Relaxed structures: C2/m NbSb2(001) on I-42d MgSiAs2(110)

7 cells of NbSb2(001) on 3 of MgSiAs2(110), with [100] along [001]; the film is strained by +4.0% and −2.2% in the plane and −0.3% along its normal. The learned potential PET-MAD placed the film on the substrate, for up to three pairs of terminations. DFT then relaxed up to 6 Å on each side of the interface, with the rest of the substrate held and the rest of the film rigid, and the same atoms of each slab alone.

The strained slab of C2/m NbSb2(001) alone (28 Nb and 56 Sb atoms), relaxed in r2SCAN+rVV10:
84
Lattice="-8.4044 6.5733 0 -3.5095 -13.1466 0 0 0 25.6" pbc="T T F"
Sb -7.53 -8.208 6.63
Sb -5.727 -5.894 6.631
Sb -10.598 -3.942 6.598
Sb -3.073 -3.06 6.577
Sb -6.169 1.653 6.577
Sb -8.493 -0.923 6.722
Sb -1.087 -0.127 6.72
Sb -4.641 -8.61 7.375
Sb -10.03 -6.658 7.431
Sb -2.483 -5.751 7.427
Sb -7.828 -3.846 7.429
Sb -5.557 -1.051 7.382
Sb -3.397 1.766 7.41
Sb -8.705 3.624 7.366
Nb -6.643 -9.273 9.27
Nb -4.475 -6.506 9.269
Nb -9.753 -4.607 9.338
Nb -2.239 -3.681 9.319
Nb -7.541 -1.762 9.301
Nb -5.333 1.024 9.317
Nb -8.475 5.711 9.299
Sb -4.248 -11.183 9.859
Sb -7.363 -6.477 9.887
Sb -5.146 -3.675 9.852
Sb -10.448 -1.792 9.859
Sb -2.955 -0.857 9.877
Sb -8.243 1.038 9.876
Sb -6.041 3.844 9.851
Sb -5.002 -8.33 11.476
Sb -10.314 -6.455 11.507
Sb -2.808 -5.519 11.487
Sb -8.101 -3.625 11.507
Sb -5.898 -0.813 11.507
Sb -3.691 2.011 11.485
Sb -9.005 3.878 11.509
Nb -7.9 -8.33 12.068
Nb -5.697 -5.513 12.068
Nb -11 -3.635 12.068
Nb -3.493 -2.696 12.068
Nb -8.797 -0.818 12.068
Nb -1.29 0.121 12.068
Nb -6.594 1.999 12.068
Sb -4.441 -11.018 14.066
Sb -2.237 -8.201 14.066
Sb -7.541 -6.323 14.066
Sb -5.338 -3.506 14.066
Sb -3.134 -0.689 14.066
Sb -8.438 1.19 14.066
Sb -6.235 4.007 14.066
Sb -6.691 -9.311 14.527
Sb -4.487 -6.494 14.527
Sb -9.791 -4.616 14.527
Sb -2.284 -3.677 14.527
Sb -7.588 -1.799 14.527
Sb -5.384 1.018 14.527
Sb -8.485 5.713 14.527
Nb -3.212 -12.018 16.588
Nb -6.313 -7.323 16.588
Nb -4.11 -4.506 16.588
Nb -9.413 -2.628 16.588
Nb -1.906 -1.689 16.588
Nb -7.21 0.189 16.588
Nb -5.007 3.007 16.588
Sb -3.96 -9.163 16.999
Sb -9.263 -7.285 16.999
Sb -1.756 -6.346 16.999
Sb -7.06 -4.468 16.999
Sb -4.857 -1.651 16.999
Sb -2.653 1.166 16.999
Sb -7.957 3.044 16.999
Nb -4.363 -11.115 18.936
Sb -6.789 -9.217 18.918
Nb -7.463 -6.42 18.936
Sb -4.586 -6.4 18.918
Sb -9.89 -4.522 18.918
Nb -5.26 -3.603 18.936
Sb -2.383 -3.583 18.918
Nb -10.564 -1.725 18.936
Sb -7.687 -1.704 18.918
Nb -3.057 -0.786 18.936
Nb -8.361 1.092 18.936
Sb -5.483 1.113 18.918
Nb -6.157 3.909 18.936
Sb -8.584 5.808 18.918
